Relaxed structures from a DFT study of one CO2 molecule in hydrogenated amorphous silicon carbonitride (SiCN:H) with 39% H (modelled as Si36N22C28H54)

They can include metastable forms, forms that only their symmetry keeps from distorting, and reference structures, such as a clean host or a free molecule. Many lattices were held, and may come from another functional. Learned potentials proposed many of the starting structures, and made any amorphous part.

A cell of the film with one added CO2 (29 C, 54 H, 22 N, 2 O and 36 Si atoms), relaxed in r2SCAN+rVV10:
143
Lattice="11.2505 -0.0813 -0.3651 -0.0861 11.3931 0.3412 -0.3669 0.3356 11.7494" pbc="T T T"
Si 6.981 0.374 -0.062
H 9.161 2.806 0.046
C 9.428 3.87 0.068
Si 10.904 8.014 0.145
H 3.508 0.793 0.254
H 5.966 1.397 0.31
H 0.107 5.86 0.314
Si 3.947 6.299 0.36
Si 2.462 8.656 0.375
Si 5.364 8.977 0.394
H 9.208 9.582 0.479
O 0.159 1.288 0.629
N 9.409 8.617 0.712
C 0.813 2.206 0.935
N 0.93 9.245 0.887
Si 8.09 7.492 0.952
H 9.542 4.178 1.108
N -0.076 6.454 1.123
N 2.557 7.078 1.052
O 1.471 3.124 1.243
N 3.853 9.403 1.187
H 5.972 5.156 1.301
C 5.114 5.682 1.735
C 6.549 8.329 1.668
H 8.785 11.151 1.732
C 7.704 11.288 1.867
H 9.598 6.197 2.063
H 7.69 0.759 2.197
Si 1.291 6.667 2.162
H 4.532 4.934 2.292
N 8.666 6.548 2.304
Si 0.863 9.524 2.579
H 9.265 9.332 2.817
Si 7.043 9.781 2.786
H -0.134 10.579 2.821
Si 5.68 7.079 2.873
H 10.974 4.549 3.034
Si 3.883 9.296 2.962
N 0.486 7.932 3.138
H 2.058 1.064 3.267
N 2.077 5.669 3.295
H 4.116 2.966 3.395
N 2.341 9.901 3.412
H 5.22 11.344 3.402
H 9.634 1.02 3.562
H 9.338 4.189 3.58
H 1.778 4.757 3.631
N 4.159 7.654 3.618
C 5.375 10.269 3.588
C 8.578 9.203 3.673
C 10.396 4.168 3.877
Si 8.532 7.337 3.876
H 10.667 3.121 4.028
N 6.851 6.965 4.178
C 1.839 0.89 4.325
H 5.256 2.032 4.395
C 4.396 2.714 4.427
C 9.309 0.623 4.53
H 0.832 1.28 4.508
Si 3.009 6.596 4.456
H 6.023 4.888 4.607
H 8.255 0.895 4.672
H 5.405 10.141 4.68
Si 0.27 7.97 4.85
Si 9.475 10.161 4.968
Si 1.748 10.484 4.951
H 6.467 6.93 5.118
C 9.971 6.961 5.138
H 9.88 1.133 5.316
Si 2.949 1.967 5.31
C 0.038 9.807 5.348
Si 4.931 4.255 5.358
Si 10.471 5.178 5.446
N 1.859 7.481 5.422
N 1.865 3.271 5.553
N 3.603 5.399 5.585
H 0.942 2.926 5.805
H 8.229 4.525 6.14
Si 2.269 4.625 6.502
C 9.226 4.463 6.6
H 7.859 9.261 6.586
C 8.941 9.477 6.635
C 2.383 9.997 6.637
N 0.706 5.264 6.732
H 6.365 2.945 6.794
H 9.443 3.4 6.786
H 4.98 10.706 6.753
N 3.501 1.358 6.877
Si 9.845 7.828 6.865
C 5.541 3.643 7.026
Si 2.07 8.097 7.015
H 6.731 6.03 7.088
Si 0.578 9.998 7.169
Si 3.679 11.004 7.429
H 0.631 5.958 7.482
H 8.87 0.568 7.589
H 4.212 7.472 7.661
C 0.379 8.232 7.83
Si 4.173 2.685 7.867
H 6.338 8.379 7.976
Si 6.305 4.995 8.088
Si 9.259 10.558 8.121
C 2.978 4.145 8.156
N 8.975 7.021 8.175
C 3.271 7.435 8.23
Si 9.198 5.277 8.27
H 6.356 11.172 8.472
H 2.097 3.799 8.723
C -0.119 10.682 8.767
N 5.994 8.585 8.914
H 10.489 4.984 8.973
H 5.989 1.768 9.055
H 7.941 3.424 9.125
C 7.769 4.511 9.143
Si 3.549 5.698 9.089
N 3.759 10.46 9.077
N 5.286 5.821 9.219
H 0.204 11.637 9.194
C 4.932 1.86 9.333
Si 0.401 8.968 9.547
Si 6.568 10.137 9.513
Si 3.455 8.757 9.583
C 8.38 9.786 9.57
Si 8.812 7.931 9.694
Si 5.879 7.254 10.04
H 4.9 2.562 10.178
N 10.481 8.135 10.205
Si 4.191 11.621 10.308
N 1.923 8.946 10.394
H 8.896 10.268 10.408
H 2.429 1.704 10.482
H 7.601 1.368 10.778
C 2.94 5.406 10.844
Si 7.677 5.084 10.918
H 1.843 5.396 10.897
C 7.584 6.996 10.915
C 2.821 0.817 11.002
H 3.267 4.375 11.048
C 4.469 7.947 11.017
C 5.673 10.722 11.098
H 10.021 4.314 11.303
H 1.909 11.508 11.454
H 6.434 4.571 11.554

A cell of the film with one added CO2 (29 C, 54 H, 22 N, 2 O and 36 Si atoms), relaxed in r2SCAN+rVV10:
143
Lattice="11.2505 -0.0813 -0.3651 -0.0861 11.3931 0.3412 -0.3669 0.3356 11.7494" pbc="T T T"
Si 6.99 0.356 -0.044
Si 10.957 8.032 0.127
H 3.532 0.784 0.222
H 5.952 1.35 0.34
H 0.191 5.9 0.299
Si 3.992 6.293 0.343
Si 2.518 8.664 0.359
Si 5.418 8.963 0.379
H 9.233 9.576 0.453
H 10.061 4.247 0.723
N 9.456 8.619 0.697
Si 8.148 7.474 0.931
N 0.986 9.26 0.868
N 2.616 7.087 1.043
N -0.009 6.482 1.11
N 3.913 9.401 1.176
H 6.028 5.14 1.253
C 6.596 8.289 1.648
O 10.371 1.785 1.661
C 5.166 5.651 1.701
H 8.784 11.102 1.749
C 9.344 2.316 1.839
C 7.702 11.223 1.872
O 8.314 2.832 2.027
H 9.671 6.193 2.038
H 7.645 0.646 2.246
H 4.594 4.887 2.248
Si 1.35 6.689 2.153
N 8.736 6.534 2.28
Si 0.919 9.54 2.562
Si 5.73 7.042 2.848
H 9.314 9.32 2.809
Si 7.077 9.72 2.785
H -0.075 10.6 2.799
H 11.088 4.541 3.008
Si 3.934 9.28 2.951
N 0.542 7.949 3.124
H 1.994 1.099 3.27
N 2.133 5.662 3.267
H 4.151 2.948 3.373
N 2.399 9.907 3.399
H 5.295 11.302 3.446
H 9.438 4.271 3.557
N 4.212 7.63 3.593
C 5.428 10.221 3.603
H 9.788 1.02 3.704
H 1.778 4.789 3.651
C 8.628 9.183 3.664
C 10.491 4.196 3.853
Si 8.592 7.318 3.855
H 10.717 3.142 4.027
N 6.909 6.936 4.15
C 1.853 0.888 4.335
H 5.291 2.018 4.373
C 4.43 2.699 4.405
Si 3.062 6.585 4.439
C 9.344 0.598 4.603
H 0.851 1.25 4.591
H 6.057 4.869 4.574
H 8.285 0.879 4.651
H 5.452 10.058 4.69
Si 0.325 7.977 4.834
Si 1.797 10.484 4.937
Si 9.516 10.14 4.969
H 6.528 6.894 5.091
C 10.033 6.964 5.119
Si 2.985 1.959 5.297
Si 4.969 4.239 5.332
C 0.085 9.805 5.337
Si 10.542 5.191 5.42
N 1.912 7.474 5.403
H 9.843 1.06 5.464
N 1.909 3.269 5.548
N 3.648 5.389 5.57
H 0.99 2.922 5.812
H 8.257 4.587 6
C 9.232 4.478 6.498
Si 2.318 4.619 6.497
H 7.911 9.233 6.588
C 8.99 9.459 6.631
C 2.436 9.988 6.619
H 9.404 3.406 6.68
N 0.757 5.263 6.732
H 5.032 10.706 6.731
H 6.413 2.946 6.776
Si 9.904 7.824 6.848
N 3.546 1.35 6.863
C 5.581 3.638 7
Si 2.124 8.089 6.997
H 6.722 6.056 7.062
Si 0.632 9.993 7.154
Si 3.731 10.997 7.409
H 0.682 5.951 7.486
H 8.916 0.557 7.584
H 4.264 7.453 7.647
C 0.435 8.227 7.814
Si 4.221 2.675 7.851
H 6.381 8.364 7.958
C 3.026 4.134 8.149
Si 6.33 4.999 8.055
N 9.027 7.014 8.147
Si 9.311 10.549 8.108
Si 9.226 5.266 8.174
C 3.321 7.422 8.214
H 6.404 11.154 8.45
H 2.144 3.785 8.712
C -0.067 10.677 8.749
H 10.541 4.94 8.797
N 6.041 8.569 8.898
H 6.047 1.748 9.024
H 7.967 3.427 9.058
C 7.809 4.516 9.069
Si 3.59 5.687 9.082
N 3.815 10.448 9.055
N 5.328 5.799 9.224
H 0.257 11.634 9.174
C 4.993 1.846 9.311
Si 0.456 8.965 9.53
Si 6.616 10.123 9.494
Si 3.51 8.747 9.564
C 8.429 9.777 9.552
Si 8.865 7.925 9.667
Si 5.93 7.239 10.027
H 4.971 2.547 10.157
N 10.532 8.135 10.188
Si 4.241 11.61 10.287
H 2.474 1.691 10.444
N 1.978 8.941 10.378
H 8.94 10.254 10.393
H 7.621 1.404 10.847
H 10.274 4.661 10.805
Si 7.833 5.1 10.841
C 2.964 5.406 10.833
H 1.866 5.418 10.874
C 7.643 6.994 10.884
C 2.865 0.806 10.966
H 3.272 4.37 11.038
C 4.519 7.936 11.001
C 5.723 10.708 11.079
H 9.338 3.279 11.287
C 9.437 4.36 11.44
H 1.952 11.497 11.407
H 6.725 4.487 11.617

A cell of the film with one added CO2 (29 C, 54 H, 22 N, 2 O and 36 Si atoms), relaxed in r2SCAN+rVV10:
143
Lattice="11.2074 -0.1609 0 -0.1613 11.5685 -0.4409 -0.002 -0.445 11.0987" pbc="T T T"
C 1.028 8.01 -0.168
C 5.539 8.328 -0.248
Si 3.707 2.131 -0.012
H 0.101 8.532 0.112
N 3.314 3.815 0.23
O 11.054 4.758 0.247
N 8.118 6.788 0.203
N 6.533 10.933 0.242
C 5.598 2.363 0.36
Si 4.634 6.844 0.414
Si 7.419 5.24 0.574
N 5.675 5.444 0.711
H 1.547 7.663 0.719
H 10.062 10.606 0.704
H 6.277 0.279 0.75
N 9.055 10.54 0.819
Si 2.856 11.021 0.851
H 8.518 7.277 1.002
Si 5.794 9.627 1.014
Si 4.847 3.975 1.086
N 3.176 1.185 1.338
H 5.86 1.782 1.254
H 0.633 11.239 1.426
N 4.29 10.224 1.67
H 3.027 8.088 1.783
H 0.35 2.172 1.91
C 3.673 7.226 1.944
N 7.058 9.082 2.047
C 1.419 10.719 1.98
H 1.133 9.664 2.075
C 8.044 4.647 2.233
H 3.049 6.356 2.176
H 9.138 4.59 2.274
H 7.655 3.64 2.443
Si 8.561 9.86 2.371
H 0.44 4.707 2.538
H 6.892 8.241 2.596
H 10.446 10.976 2.616
H 9.516 8.761 2.691
C 4.245 3.615 2.787
H 4.296 7.453 2.806
Si 3.476 1.914 2.946
H 3.51 4.393 3.026
H 7.697 5.304 3.041
H 5.752 1.241 3.326
Si 4.474 10.717 3.342
Si 0.462 2.508 3.355
N 0.51 4.226 3.43
H 5.021 3.657 3.552
H 1.311 7.201 3.748
C 4.8 0.957 3.796
H 5.8 7.439 3.864
N 8.485 10.834 3.918
H 9.417 2.129 4.008
C 1.997 1.73 4.106
Si 1.763 -0.186 4.173
N 10.304 1.683 4.246
H 3.899 6.094 4.16
N 5.826 10.075 4.302
N 2.987 10.508 4.257
Si 10.231 -0.05 4.359
H 7.189 1.905 4.691
C 1.365 6.812 4.776
N 0.24 11.125 4.841
H 5.194 4.687 4.937
Si 0.571 5.107 4.912
H 9.447 5.742 4.93
Si 5.754 8.452 4.955
Si 7.134 11.072 5.023
Si 3.181 6.777 5.232
H 8.207 8.198 5.309
H 0.799 7.517 5.4
Si 5.018 1.273 5.613
C 6.877 1.355 5.589
C 10.066 5.145 5.613
H 9.595 4.162 5.724
Si 2.238 2.532 5.85
C 4.055 8.371 5.782
C 7.341 7.946 5.938
Si 3.421 10.165 5.889
N 1.571 4.148 5.959
H 7.288 6.852 6.027
H 7.344 4.564 6.069
C 4.052 2.646 6.442
Si 4.914 4.375 6.356
H 9.543 1.901 6.571
H 10.055 5.634 6.594
N 4.699 -0.096 6.718
C 3.708 5.797 6.846
H 0.2 2.16 6.886
C 6.74 4.148 6.886
C 7.312 10.647 6.916
Si 0.759 -0.134 6.99
C 1.153 1.669 7.131
Si 7.252 2.341 7.126
C 2.082 10.418 7.159
H 1.639 9.43 7.316
Si 2.09 5.014 7.378
Si 4.213 7.498 7.407
H 10.164 9.713 7.445
C 9.001 1.864 7.524
H 1.138 6.132 7.625
Si 7.211 8.853 7.567
C 10.354 10.778 7.65
H 7.001 4.726 7.78
Si 5.873 -0.177 8.011
N 5.695 8.119 8.042
Si 8.854 0.115 8.227
Si 4.47 2.277 8.273
H 9.539 2.476 8.257
C 6.165 1.591 8.46
H 0.721 8.78 8.742
H 10.798 10.788 8.662
Si 1.604 2.257 8.819
N 2.053 3.959 8.776
N 3.287 8.12 8.788
Si 2.982 11.029 8.765
N 4.671 3.855 8.955
C 4.793 10.586 8.98
O 10.397 4.955 9.195
H 6.964 6.214 9.166
H 9.145 8.565 9.236
C 3.153 1.32 9.345
H 5.59 4.093 9.313
C 8.07 8.795 9.33
H 8.054 4.005 9.412
Si 4.828 8.777 9.376
H 3.292 6.613 9.654
Si 1.862 8.636 9.674
H 0.479 2.064 9.783
Si 3.315 4.32 9.909
C 8.378 0.435 10.063
Si 6.973 1.841 10.14
Si 7.226 7.298 10.147
H 5.175 -0.362 10.292
C 10.727 4.637 10.269
N 2.398 10.191 10.279
C 7.894 3.497 10.37
N 3.443 5.91 10.382
H 0.738 6.686 10.353
H 9.281 0.907 10.492
Si 8.023 10.364 10.527
H 8.901 3.183 10.686

A cell of the film with one added CO2 (29 C, 54 H, 22 N, 2 O and 36 Si atoms), relaxed in r2SCAN+rVV10:
143
Lattice="11.2074 -0.1609 0 -0.1613 11.5685 -0.4409 -0.002 -0.445 11.0987" pbc="T T T"
C 1.006 7.986 -0.223
C 5.536 8.334 -0.243
Si 3.709 2.131 -0.005
H 0.1 8.531 0.081
N 3.302 3.816 0.25
N 8.102 6.799 0.229
N 6.528 10.946 0.243
C 5.604 2.38 0.358
O 10.966 4.881 0.439
Si 4.63 6.851 0.42
Si 7.411 5.239 0.567
N 5.667 5.451 0.72
H 1.54 7.644 0.657
H 10.06 10.629 0.709
H 6.27 0.291 0.756
N 9.053 10.569 0.825
Si 2.856 11.011 0.854
H 8.444 7.299 1.047
Si 5.796 9.636 1.016
Si 4.844 3.98 1.091
C 10.762 5.708 1.239
N 3.186 1.176 1.342
H 5.874 1.802 1.252
H 0.632 11.215 1.43
N 4.292 10.22 1.678
H 2.991 8.08 1.764
H 0.367 2.113 1.922
C 3.66 7.24 1.946
O 10.573 6.529 2.05
C 1.421 10.701 1.985
N 7.063 9.098 2.051
H 1.14 9.644 2.08
C 7.978 4.576 2.227
H 3.054 6.359 2.189
H 9.03 4.275 2.276
Si 8.561 9.887 2.377
H 7.383 3.681 2.463
H 1.127 4.557 2.639
H 6.895 8.266 2.612
H 10.454 11.048 2.614
H 9.529 8.814 2.71
C 4.259 3.603 2.796
H 4.266 7.496 2.812
Si 3.484 1.901 2.952
H 7.788 5.303 3.027
H 3.55 4.395 3.067
H 5.759 1.231 3.334
Si 4.477 10.712 3.349
Si 0.473 2.485 3.359
N 0.535 4.213 3.394
H 5.048 3.626 3.549
Si 1.603 11.37 3.737
C 4.807 0.95 3.805
H 1.283 7.214 3.777
H 5.806 7.443 3.866
N 8.486 10.869 3.921
H 9.423 2.161 4.015
C 2.006 1.714 4.115
H 3.899 6.1 4.163
N 10.308 1.721 4.27
N 5.833 10.076 4.31
N 2.99 10.499 4.263
Si 10.233 -0.019 4.369
H 7.188 1.911 4.697
C 1.365 6.795 4.789
N 0.236 11.134 4.846
H 5.173 4.683 4.935
Si 0.588 5.081 4.896
H 9.462 5.705 4.866
Si 5.76 8.454 4.963
Si 7.136 11.083 5.031
Si 3.18 6.777 5.241
H 8.213 8.204 5.316
H 0.789 7.469 5.439
C 10.057 5.076 5.539
Si 5.019 1.274 5.622
C 6.875 1.364 5.597
H 9.583 4.091 5.599
C 4.059 8.369 5.787
Si 2.238 2.524 5.864
C 7.348 7.952 5.947
Si 3.426 10.165 5.896
N 1.578 4.142 5.969
H 7.297 6.858 6.038
H 7.327 4.566 6.057
Si 4.901 4.373 6.355
C 4.05 2.643 6.451
H 10.025 5.524 6.539
H 9.542 1.918 6.578
N 4.702 -0.096 6.724
H 0.198 2.16 6.896
C 6.729 4.155 6.881
C 3.702 5.798 6.854
C 7.315 10.656 6.924
Si 0.758 -0.131 6.998
C 1.15 1.669 7.144
Si 7.248 2.35 7.133
C 2.084 10.421 7.161
H 1.642 9.433 7.312
Si 2.083 5.009 7.391
Si 4.219 7.497 7.411
C 8.999 1.879 7.53
H 10.156 9.72 7.453
H 1.111 6.115 7.637
Si 7.214 8.862 7.575
C 10.352 10.784 7.656
H 6.985 4.748 7.766
Si 5.874 -0.17 8.019
N 5.698 8.124 8.047
Si 8.856 0.128 8.234
Si 4.466 2.281 8.284
H 9.537 2.487 8.268
C 6.164 1.599 8.466
H 0.723 8.8 8.715
H 10.796 10.793 8.668
Si 1.592 2.26 8.837
N 2.047 3.957 8.784
N 3.29 8.12 8.784
Si 2.98 11.03 8.772
N 4.66 3.856 8.975
C 4.791 10.59 8.986
H 6.979 6.229 9.168
H 5.58 4.101 9.326
H 9.145 8.58 9.251
C 8.069 8.808 9.342
C 3.149 1.322 9.354
H 7.947 4.073 9.372
Si 4.827 8.78 9.378
H 3.278 6.613 9.667
Si 1.855 8.631 9.652
H 0.477 2.057 9.805
Si 3.299 4.321 9.923
C 8.383 0.453 10.069
Si 6.988 1.865 10.139
Si 7.226 7.308 10.159
H 5.174 -0.36 10.298
C 7.896 3.539 10.33
H 0.681 6.66 10.309
N 2.395 10.179 10.282
N 3.434 5.913 10.395
H 9.288 0.923 10.496
Si 8.021 10.384 10.533
H 8.951 3.318 10.554

A cell of the film with one added CO2 (29 C, 54 H, 22 N, 2 O and 36 Si atoms), relaxed in r2SCAN+rVV10:
143
Lattice="11.2074 -0.1609 0 -0.1613 11.5685 -0.4409 -0.002 -0.445 11.0987" pbc="T T T"
C 5.528 8.347 -0.274
C 1.033 8.023 -0.189
Si 3.693 2.151 -0.038
H 0.068 8.497 0.043
N 3.302 3.835 0.204
O 11.001 4.83 0.176
N 8.108 6.806 0.177
N 6.521 10.952 0.216
C 5.585 2.382 0.335
Si 4.624 6.863 0.388
Si 7.408 5.258 0.549
H 6.268 0.299 0.729
N 5.665 5.462 0.684
H 1.542 7.743 0.727
H 10.051 10.615 0.679
N 9.043 10.558 0.794
Si 2.842 11.042 0.825
H 8.503 7.295 0.977
Si 5.782 9.646 0.989
Si 4.835 3.994 1.061
H 5.845 1.8 1.229
N 3.162 1.206 1.312
H 0.619 11.258 1.4
N 4.278 10.244 1.644
H 3.033 8.113 1.773
H 0.33 2.191 1.888
C 3.671 7.243 1.922
N 7.046 9.1 2.023
C 1.406 10.739 1.954
H 1.12 9.683 2.05
H 9.125 4.601 2.248
C 8.032 4.664 2.208
H 3.04 6.377 2.151
Si 8.547 9.88 2.346
H 7.637 3.66 2.421
H 0.415 4.728 2.512
H 6.878 8.261 2.574
H 10.435 11.011 2.589
H 9.506 8.784 2.668
C 4.228 3.636 2.761
H 4.301 7.456 2.783
Si 3.462 1.935 2.92
H 3.489 4.412 2.994
H 7.69 5.324 3.016
H 5.739 1.263 3.301
Si 0.448 2.53 3.333
Si 4.461 10.738 3.316
N 0.498 4.248 3.403
H 5 3.683 3.53
H 1.302 7.223 3.721
C 4.787 0.978 3.771
H 5.791 7.459 3.841
N 8.473 10.857 3.892
H 9.405 2.158 3.995
Si 1.75 -0.165 4.148
C 1.983 1.751 4.081
H 3.888 6.113 4.136
N 10.291 1.708 4.229
N 2.974 10.53 4.232
Si 10.218 -0.024 4.335
N 5.814 10.096 4.276
H 7.176 1.926 4.666
C 1.355 6.834 4.749
N 0.227 11.146 4.816
H 5.183 4.706 4.912
Si 0.56 5.13 4.885
H 9.43 5.747 4.891
Si 5.743 8.474 4.931
Si 7.121 11.093 4.997
Si 3.17 6.798 5.207
H 8.197 8.221 5.283
H 0.789 7.54 5.373
Si 5.005 1.294 5.588
C 6.864 1.377 5.564
C 10.055 5.171 5.586
H 9.591 4.188 5.721
Si 2.225 2.554 5.824
C 4.043 8.392 5.757
N 1.56 4.17 5.932
C 7.331 7.968 5.913
Si 3.409 10.185 5.864
H 7.332 4.585 6.044
H 7.278 6.874 6.002
Si 4.902 4.395 6.332
C 4.039 2.667 6.416
H 9.531 1.924 6.548
H 10.044 5.682 6.555
N 4.686 -0.076 6.693
C 3.697 5.819 6.82
H 0.187 2.182 6.861
C 6.728 4.168 6.862
C 7.3 10.668 6.891
Si 0.746 -0.112 6.965
C 1.14 1.692 7.106
Si 7.24 2.361 7.102
C 2.069 10.438 7.134
H 1.626 9.451 7.29
Si 2.078 5.037 7.351
Si 4.202 7.519 7.381
H 10.151 9.734 7.417
C 8.988 1.886 7.5
Si 7.2 8.874 7.542
H 1.128 6.157 7.595
C 10.341 10.798 7.624
H 6.989 4.746 7.756
Si 5.861 -0.156 7.986
N 5.684 8.141 8.016
Si 8.842 0.136 8.202
Si 4.456 2.297 8.247
H 9.525 2.497 8.234
C 6.152 1.612 8.436
H 10.785 10.806 8.636
H 0.71 8.792 8.716
Si 2.968 11.05 8.739
Si 1.589 2.281 8.794
N 2.038 3.983 8.751
N 3.276 8.14 8.763
N 4.656 3.876 8.928
C 4.779 10.607 8.956
O 10.352 5.034 9.124
H 6.953 6.234 9.139
H 9.135 8.586 9.21
C 3.139 1.342 9.319
H 5.576 4.114 9.287
C 8.059 8.815 9.305
H 8.04 4.023 9.386
Si 4.818 8.797 9.35
H 3.285 6.633 9.629
Si 1.851 8.656 9.648
H 0.464 2.091 9.758
Si 3.302 4.341 9.883
C 8.365 0.454 10.038
Si 6.961 1.86 10.116
Si 7.216 7.317 10.121
C 10.676 4.713 10.199
H 5.162 -0.342 10.268
C 7.883 3.515 10.345
N 2.383 10.212 10.253
N 3.431 5.93 10.358
H 0.826 6.657 10.365
H 9.268 0.927 10.467
Si 8.011 10.383 10.502
H 8.891 3.201 10.659

A cell of the film with one added CO2 (29 C, 54 H, 22 N, 2 O and 36 Si atoms), relaxed in r2SCAN+rVV10:
143
Lattice="11.2074 -0.1609 0 -0.1613 11.5685 -0.4409 -0.002 -0.445 11.0987" pbc="T T T"
C 1.009 7.971 -0.15
C 5.523 8.351 -0.234
Si 3.719 2.142 -0.004
H 0.078 8.496 0.117
N 3.313 3.827 0.243
N 8.097 6.833 0.239
N 6.51 10.972 0.27
C 5.614 2.393 0.358
Si 4.638 6.854 0.425
Si 7.438 5.266 0.572
N 5.687 5.459 0.719
H 10.042 10.659 0.716
H 6.227 0.307 0.755
H 1.534 7.684 0.755
N 9.036 10.574 0.835
Si 2.853 11.025 0.867
H 8.534 7.307 1.024
Si 5.78 9.651 1.026
Si 4.857 3.992 1.088
N 3.2 1.187 1.344
H 5.891 1.823 1.254
H 0.628 11.269 1.445
N 4.274 10.223 1.692
H 3.024 8.083 1.798
H 0.448 2.142 1.855
C 3.676 7.226 1.957
C 1.411 10.736 1.993
N 7.043 9.11 2.057
H 1.115 9.682 2.075
H 9.182 4.597 2.235
C 8.087 4.651 2.214
H 3.059 6.351 2.188
H 7.704 3.641 2.42
Si 8.554 9.872 2.383
H 0.778 4.67 2.491
H 6.891 8.25 2.579
H 10.431 10.853 2.646
H 9.481 8.744 2.69
C 4.278 3.611 2.794
H 4.297 7.455 2.82
Si 3.503 1.911 2.954
H 7.758 5.298 3.038
H 3.562 4.395 3.07
H 5.77 1.22 3.341
Si 0.508 2.481 3.303
N 0.56 4.203 3.366
Si 4.472 10.715 3.361
H 5.076 3.634 3.538
C 4.814 0.951 3.809
H 9.437 2.052 3.822
H 1.267 7.193 3.763
H 5.789 7.44 3.878
N 8.48 10.84 3.936
C 2.018 1.722 4.11
N 10.321 1.651 4.139
Si 1.77 -0.183 4.188
H 3.868 6.099 4.167
N 5.821 10.075 4.325
N 2.986 10.508 4.274
Si 10.236 -0.075 4.353
H 7.191 1.906 4.7
C 1.328 6.784 4.783
H 5.167 4.695 4.934
Si 0.576 5.056 4.869
N 0.242 11.139 4.854
H 9.489 4.074 5.001
Si 5.739 8.451 4.971
Si 7.131 11.077 5.042
H 9.484 5.83 5.208
Si 3.152 6.779 5.243
H 8.187 8.197 5.332
H 0.744 7.463 5.417
C 10.013 4.909 5.477
Si 5.021 1.275 5.626
C 6.878 1.361 5.601
C 4.033 8.371 5.793
Si 2.244 2.523 5.854
N 1.58 4.138 5.949
Si 3.414 10.169 5.908
C 7.319 7.954 5.96
H 7.33 4.568 6.052
H 7.262 6.86 6.061
C 4.052 2.647 6.449
Si 4.901 4.38 6.353
H 9.537 1.925 6.572
H 9.923 4.75 6.555
N 4.695 -0.091 6.734
H 0.202 2.166 6.893
C 6.729 4.161 6.877
C 3.695 5.801 6.852
C 7.311 10.663 6.934
Si 0.754 -0.123 7.006
C 1.155 1.676 7.14
Si 7.249 2.355 7.131
O 10.185 7.457 7.211
C 2.072 10.422 7.177
H 1.626 9.435 7.331
Si 2.089 5 7.373
Si 4.199 7.503 7.418
C 8.999 1.888 7.528
H 10.173 9.745 7.51
H 1.13 6.116 7.603
Si 7.195 8.874 7.583
C 10.355 10.814 7.678
H 6.986 4.752 7.764
Si 5.869 -0.163 8.029
C 10.078 6.618 8.02
N 5.678 8.135 8.052
Si 8.854 0.141 8.242
Si 4.467 2.284 8.283
H 9.538 2.5 8.261
C 6.167 1.608 8.47
H 10.806 10.864 8.687
Si 1.596 2.267 8.833
N 2.047 3.966 8.779
O 9.955 5.785 8.829
N 3.272 8.122 8.8
H 0.713 8.801 8.773
Si 2.969 11.031 8.784
N 4.662 3.864 8.962
C 4.782 10.597 8.995
H 6.963 6.256 9.188
H 5.58 4.107 9.32
H 9.127 8.652 9.28
C 3.149 1.327 9.359
H 7.949 4.093 9.379
Si 4.811 8.787 9.387
C 8.043 8.836 9.357
H 3.29 6.621 9.669
Si 1.848 8.62 9.7
H 0.476 2.07 9.798
Si 3.307 4.33 9.916
C 8.378 0.468 10.078
Si 6.995 1.883 10.143
Si 7.216 7.334 10.18
H 5.162 -0.353 10.308
C 7.909 3.557 10.335
N 2.391 10.18 10.302
N 3.448 5.917 10.394
H 0.717 6.602 10.434
H 9.286 0.931 10.507
H 8.971 3.339 10.542
Si 7.996 10.406 10.55
